Relaxed structures from a DFT study of Rh(CH3NC(CH2)NCH3) adsorbed on Si-terminated MnP-type RhSi(011) (axes b < a < c)

They can include metastable forms and reference structures, such as a clean host or a free molecule. Learned potentials proposed many of the starting structures, and made any amorphous part.

A slab (C4H8N2Rh49Si48), relaxed in rev-vdW-DF2 with the first 48 atoms held:
111
Lattice="13.2151 0 0 -5.5688 11.9845 0 0 0 25" pbc="T T F"
Si 12.645 1.027 6
Si 5.431 1.414 6
Si 7.949 4.023 6
Si 0.735 4.41 6
Si 3.253 7.019 6
Si 9.255 7.406 6
Si -1.443 10.016 6
Si 4.559 10.403 6
Rh 10.353 0.718 6.726
Rh 1.421 2.201 6.726
Rh 5.657 3.714 6.726
Rh 9.94 5.197 6.726
Rh 0.961 6.71 6.726
Rh 5.244 8.194 6.726
Rh -3.735 9.707 6.726
Rh 0.548 11.19 6.726
Rh 3.475 0.243 6.992
Rh 7.711 1.756 6.992
Rh -1.221 3.239 6.992
Rh 3.015 4.752 6.992
Rh 7.298 6.235 6.992
Rh -1.681 7.748 6.992
Rh 2.602 9.231 6.992
Rh 6.838 10.744 6.992
Si 3.701 2.543 7.718
Si 9.702 2.93 7.718
Si -0.995 5.539 7.718
Si 5.006 5.926 7.718
Si 7.524 8.535 7.718
Si 0.31 8.922 7.718
Si 2.828 11.531 7.718
Si -4.386 11.918 7.718
Si 0.161 2.173 8.795
Si 6.162 2.559 8.795
Si 8.68 5.169 8.795
Si 1.466 5.556 8.795
Si 3.984 8.165 8.795
Si -3.23 8.552 8.795
Si -0.712 11.161 8.795
Si 5.289 11.548 8.795
Rh 6.848 0.35 9.521
Rh 11.084 1.863 9.521
Rh 2.152 3.346 9.521
Rh 6.388 4.859 9.521
Rh -2.544 6.343 9.521
Rh 1.692 7.856 9.521
Rh 5.975 9.339 9.521
Rh -3.004 10.852 9.521
Rh 4.242 1.403 9.702
Rh 8.439 2.922 9.732
Rh -0.467 4.395 9.737
Rh 3.744 5.912 9.742
Rh 8.048 7.392 9.739
Rh -0.956 8.914 9.737
Rh 3.36 10.404 9.747
Rh 7.547 11.894 9.713
Si 1.959 1.086 10.389
Si 9.098 0.726 10.507
Si 4.413 3.703 10.505
Si 10.444 4.086 10.481
Si -0.271 6.704 10.483
Si 5.757 7.068 10.486
Si 8.269 9.691 10.522
Si 1.053 10.073 10.471
Si 11.643 0.751 11.568
Si 4.745 9.408 11.641
Si 5.611 0.467 11.658
Si 0.984 3.444 11.704
Si 6.988 3.781 11.669
Si 9.43 6.498 11.688
Si 2.325 6.76 11.673
Si -2.423 9.809 11.722
Rh 3.292 0.175 12.133
Rh -1.372 3.14 12.199
Rh 2.435 9.149 12.248
Rh 0.67 1.148 12.291
Rh 7.725 1.576 12.297
Rh 3.015 4.556 12.295
Rh 7.141 6.162 12.269
Rh -1.683 7.577 12.268
Rh 6.812 10.535 12.259
Rh 4.996 2.614 12.499
Rh 9.222 4.158 12.491
Rh 0.321 5.63 12.503
Rh 4.546 7.152 12.507
Rh -0.164 10.158 12.489
Rh 4.158 11.56 12.483
Rh 8.857 8.694 12.576
Si -1.989 5.32 13.011
Si 0.547 7.939 13.032
Si 1.836 11.326 13.047
Si 5.23 4.919 13.079
Si 6.54 8.335 13.083
Si 9.833 2.023 13.307
Si 2.699 2.223 13.285
Si -4.149 11.069 13.292
Rh 11.605 0.823 13.963
H 0.072 3.633 14.973
N -4.368 11.607 14.99
C 1.069 1.026 15.174
C 2.307 1.849 15.186
N -0.142 1.538 15.302
H 3.169 1.287 15.569
H 2.197 2.798 15.724
C -0.276 2.925 15.748
H 6.967 10.834 15.733
H 8.37 9.731 15.788
H -1.335 3.132 15.944
C 8.057 10.777 15.915
H 0.295 3.1 16.675
H -4.959 11.084 16.953

A slab (C4H8N2Rh49Si48), relaxed in rev-vdW-DF2 with the first 48 atoms held:
111
Lattice="13.2151 0 0 -5.5688 11.9845 0 0 0 25" pbc="T T F"
Si 12.645 1.027 6
Si 5.431 1.414 6
Si 7.949 4.023 6
Si 0.735 4.41 6
Si 3.253 7.019 6
Si 9.255 7.406 6
Si -1.443 10.016 6
Si 4.559 10.403 6
Rh 10.353 0.718 6.726
Rh 1.421 2.201 6.726
Rh 5.657 3.714 6.726
Rh 9.94 5.197 6.726
Rh 0.961 6.71 6.726
Rh 5.244 8.194 6.726
Rh -3.735 9.707 6.726
Rh 0.548 11.19 6.726
Rh 3.475 0.243 6.992
Rh 7.711 1.756 6.992
Rh -1.221 3.239 6.992
Rh 3.015 4.752 6.992
Rh 7.298 6.235 6.992
Rh -1.681 7.748 6.992
Rh 2.602 9.231 6.992
Rh 6.838 10.744 6.992
Si 3.701 2.543 7.718
Si 9.702 2.93 7.718
Si -0.995 5.539 7.718
Si 5.006 5.926 7.718
Si 7.524 8.535 7.718
Si 0.31 8.922 7.718
Si 2.828 11.531 7.718
Si -4.386 11.918 7.718
Si 0.161 2.173 8.795
Si 6.162 2.559 8.795
Si 8.68 5.169 8.795
Si 1.466 5.556 8.795
Si 3.984 8.165 8.795
Si -3.23 8.552 8.795
Si -0.712 11.161 8.795
Si 5.289 11.548 8.795
Rh 6.848 0.35 9.521
Rh 11.084 1.863 9.521
Rh 2.152 3.346 9.521
Rh 6.388 4.859 9.521
Rh -2.544 6.343 9.521
Rh 1.692 7.856 9.521
Rh 5.975 9.339 9.521
Rh -3.004 10.852 9.521
Rh 4.229 1.4 9.734
Rh 8.44 2.914 9.741
Rh -0.472 4.394 9.738
Rh 3.74 5.92 9.738
Rh 8.055 7.407 9.746
Rh -0.973 8.896 9.711
Rh 3.369 10.392 9.698
Rh 7.566 11.908 9.735
Si 1.083 10.078 10.387
Si 9.109 0.705 10.51
Si 1.924 1.09 10.482
Si 4.424 3.709 10.483
Si 10.453 4.069 10.485
Si -0.254 6.693 10.517
Si 5.748 7.079 10.47
Si 8.224 9.712 10.513
Si 9.435 6.405 11.638
Si -2.439 9.739 11.559
Si 5.688 0.453 11.702
Si 11.693 0.781 11.672
Si 0.911 3.491 11.688
Si 7.02 3.763 11.672
Si 2.262 6.822 11.739
Si 4.744 9.461 11.658
Rh 2.423 9.171 12.123
Rh 3.329 0.145 12.192
Rh 7.127 6.154 12.245
Rh 7.717 1.561 12.302
Rh -1.378 3.161 12.269
Rh 3.009 4.584 12.269
Rh -1.715 7.53 12.274
Rh -0.193 10.147 12.295
Rh 6.865 10.562 12.311
Rh 0.711 1.153 12.496
Rh 5.018 2.637 12.504
Rh 9.241 4.152 12.506
Rh 4.529 7.168 12.489
Rh 8.86 8.561 12.489
Rh 4.131 11.602 12.507
Rh 0.329 5.685 12.561
Si 2.71 2.322 13.009
Si 5.239 4.947 13.029
Si 9.933 1.922 13.082
Si -1.984 5.33 13.092
Si 6.534 8.33 13.051
Si 0.479 8.07 13.277
Si -4.213 10.989 13.308
Si 1.842 11.217 13.304
Rh -2.415 9.764 13.94
H 4.983 0.559 14.83
N 0.599 8.587 14.993
C 0.371 9.953 15.216
N -0.866 10.443 15.181
C 1.549 10.852 15.267
H 2.66 8.197 15.523
H 2.468 10.358 15.603
C -1.024 11.851 15.572
H 3.476 0.09 15.65
H 1.514 6.848 15.697
C 1.627 7.935 15.82
H 1.419 11.8 15.798
H 5.015 0.048 16.552
H 1.478 8.181 16.881

A slab (C4H8N2Rh49Si48), relaxed in rev-vdW-DF2 with the first 48 atoms held:
111
Lattice="13.2151 0 0 -5.5688 11.9845 0 0 0 25" pbc="T T F"
Si 12.645 1.027 6
Si 5.431 1.414 6
Si 7.949 4.023 6
Si 0.735 4.41 6
Si 3.253 7.019 6
Si 9.255 7.406 6
Si -1.443 10.016 6
Si 4.559 10.403 6
Rh 10.353 0.718 6.726
Rh 1.421 2.201 6.726
Rh 5.657 3.714 6.726
Rh 9.94 5.197 6.726
Rh 0.961 6.71 6.726
Rh 5.244 8.194 6.726
Rh -3.735 9.707 6.726
Rh 0.548 11.19 6.726
Rh 3.475 0.243 6.992
Rh 7.711 1.756 6.992
Rh -1.221 3.239 6.992
Rh 3.015 4.752 6.992
Rh 7.298 6.235 6.992
Rh -1.681 7.748 6.992
Rh 2.602 9.231 6.992
Rh 6.838 10.744 6.992
Si 3.701 2.543 7.718
Si 9.702 2.93 7.718
Si -0.995 5.539 7.718
Si 5.006 5.926 7.718
Si 7.524 8.535 7.718
Si 0.31 8.922 7.718
Si 2.828 11.531 7.718
Si -4.386 11.918 7.718
Si 0.161 2.173 8.795
Si 6.162 2.559 8.795
Si 8.68 5.169 8.795
Si 1.466 5.556 8.795
Si 3.984 8.165 8.795
Si -3.23 8.552 8.795
Si -0.712 11.161 8.795
Si 5.289 11.548 8.795
Rh 6.848 0.35 9.521
Rh 11.084 1.863 9.521
Rh 2.152 3.346 9.521
Rh 6.388 4.859 9.521
Rh -2.544 6.343 9.521
Rh 1.692 7.856 9.521
Rh 5.975 9.339 9.521
Rh -3.004 10.852 9.521
Rh 4.225 1.403 9.741
Rh -0.466 4.394 9.729
Rh 3.735 5.907 9.722
Rh 8.056 7.385 9.685
Rh 3.358 10.385 9.733
Rh 7.568 11.906 9.743
Rh 8.453 2.942 9.759
Rh -0.952 8.91 9.75
Si 5.75 7.089 10.423
Si 9.132 0.708 10.473
Si 1.929 1.084 10.491
Si 4.425 3.707 10.511
Si 10.482 4.079 10.493
Si -0.283 6.7 10.51
Si 8.231 9.695 10.494
Si 1.065 10.071 10.475
Si 9.451 6.46 11.564
Si 5.604 0.483 11.672
Si 11.72 0.77 11.683
Si 0.928 3.457 11.664
Si 6.926 3.79 11.68
Si 2.29 6.772 11.662
Si 4.789 9.419 11.733
Si -2.383 9.799 11.662
Rh 7.153 6.143 12.083
Rh 7.699 1.566 12.247
Rh 2.444 9.145 12.246
Rh 3.314 0.179 12.275
Rh -1.382 3.177 12.277
Rh 3.022 4.569 12.263
Rh -1.714 7.579 12.298
Rh 6.832 10.524 12.304
Rh 9.155 4.133 12.429
Rh 4.526 7.13 12.386
Rh 0.719 1.169 12.511
Rh 5.023 2.667 12.54
Rh 0.309 5.622 12.514
Rh 8.856 8.65 12.515
Rh -0.154 10.159 12.487
Rh 4.146 11.623 12.492
Si 9.935 1.959 13.026
Si 0.524 7.939 13.048
Si 1.842 11.327 13.03
Si 2.708 2.359 13.085
Si -4.16 10.929 13.079
Si 5.236 5.026 13.288
Si -1.905 5.266 13.304
Si 6.561 8.18 13.286
Rh 9.47 6.379 13.961
H 7.795 3.618 15.028
N 6.717 7.648 14.995
C 5.574 5.442 15.196
C 6.82 6.247 15.211
N 8.017 5.715 15.353
H 4.705 6.026 15.528
C 8.131 4.328 15.806
H 5.644 4.506 15.763
H 7.203 9.536 15.758
H 8.553 8.375 15.875
H 9.183 4.117 16.029
C 7.457 8.485 15.955
H 7.537 4.158 16.72
H 7.154 8.232 16.983
